Relaxed surfaces of VTi3Mg4N8 (R-3m)

Miller indices refer to the conventional cell with roughly a = 5.9 Å, c = 14.8 Å. A slab's termination, or an adsorbate's site, needn't be the most stable one. Unless it was free, the lattice is the bulk crystal's, which may come from another functional.

A (01-12) slab (24 Mg, 48 N, 18 Ti and 6 V atoms), relaxed in r2SCAN with the first 32 atoms held:
96
Lattice="6.0572 0 0 0.0097 11.9734 0 0 0 25.4698" pbc="T T F"
N 1.566 1.492 11.607
N 1.564 4.502 11.606
N 1.571 7.478 11.607
N 1.569 10.489 11.606
V 0.139 0.001 11.664
Mg 3.167 0.001 11.664
N 4.775 1.487 11.721
Ti 0.141 2.995 11.664
Mg 3.17 2.995 11.664
N 4.773 4.497 11.72
V 0.144 5.988 11.664
Mg 3.172 5.988 11.664
N 4.78 7.473 11.721
Ti 0.146 8.981 11.664
Mg 3.175 8.981 11.664
N 4.778 10.484 11.72
N 0.091 0.002 13.719
N 0.101 2.995 13.739
N 0.096 5.989 13.719
N 0.106 8.982 13.739
N 3.277 0.001 13.844
Mg 1.689 1.498 13.792
Ti 4.718 1.498 13.792
Mg 1.691 4.492 13.792
Ti 4.72 4.492 13.792
N 3.282 5.988 13.844
Mg 1.694 7.485 13.792
Ti 4.722 7.485 13.792
Mg 1.696 10.478 13.792
Ti 4.725 10.478 13.792
N 3.287 2.994 13.864
N 3.292 8.981 13.864
Mg 0.046 0.044 7.348
N 4.472 1.612 7.339
N 4.498 4.522 7.328
Mg 0.051 6.031 7.348
N 4.477 7.598 7.339
N 4.503 10.509 7.328
N 1.71 1.612 7.399
Mg 0.057 3.077 7.36
N 1.675 4.528 7.421
N 1.715 7.599 7.399
Mg 0.062 9.064 7.36
N 1.68 10.514 7.421
Ti 3.11 5.833 7.5
Ti 3.115 11.82 7.5
V 3.126 2.822 7.607
V 3.131 8.809 7.607
N 3.082 2.942 9.431
N 3.087 8.929 9.431
N 0.165 0.01 9.503
Mg 4.653 4.488 9.541
N 3.047 5.945 9.453
N 0.17 5.996 9.503
Mg 4.658 10.475 9.541
N 3.052 11.932 9.453
Ti 1.528 1.493 9.58
Mg 4.657 1.469 9.559
N 0.181 2.992 9.566
Ti 1.521 4.545 9.559
Ti 1.533 7.48 9.58
Mg 4.661 7.456 9.559
N 0.186 8.979 9.566
Ti 1.526 10.532 9.559
Mg 0.2 0 15.876
Ti 3.291 0 15.938
N 4.684 1.497 15.861
Mg 0.201 2.994 15.905
N 4.686 4.488 15.859
Mg 0.205 5.987 15.876
Ti 3.295 5.987 15.938
N 4.689 7.484 15.861
Mg 0.206 8.981 15.905
N 4.691 10.475 15.859
N 1.792 1.497 15.986
V 3.301 2.991 15.99
N 1.793 4.492 15.987
N 1.797 7.483 15.986
V 3.306 8.978 15.99
N 1.798 10.479 15.987
Ti 1.681 1.48 17.902
N 3.207 2.994 17.878
Ti 1.685 4.507 17.9
Ti 1.686 7.466 17.902
N 3.212 8.98 17.878
Ti 1.69 10.494 17.9
N 3.177 0 17.996
N 3.181 5.987 17.996
N 0.348 0.002 18.084
Mg 4.813 1.489 18.059
N 0.359 2.995 18.128
Mg 4.817 4.499 18.058
N 0.353 5.988 18.084
Mg 4.818 7.476 18.059
N 0.364 8.981 18.128
Mg 4.821 10.485 18.058
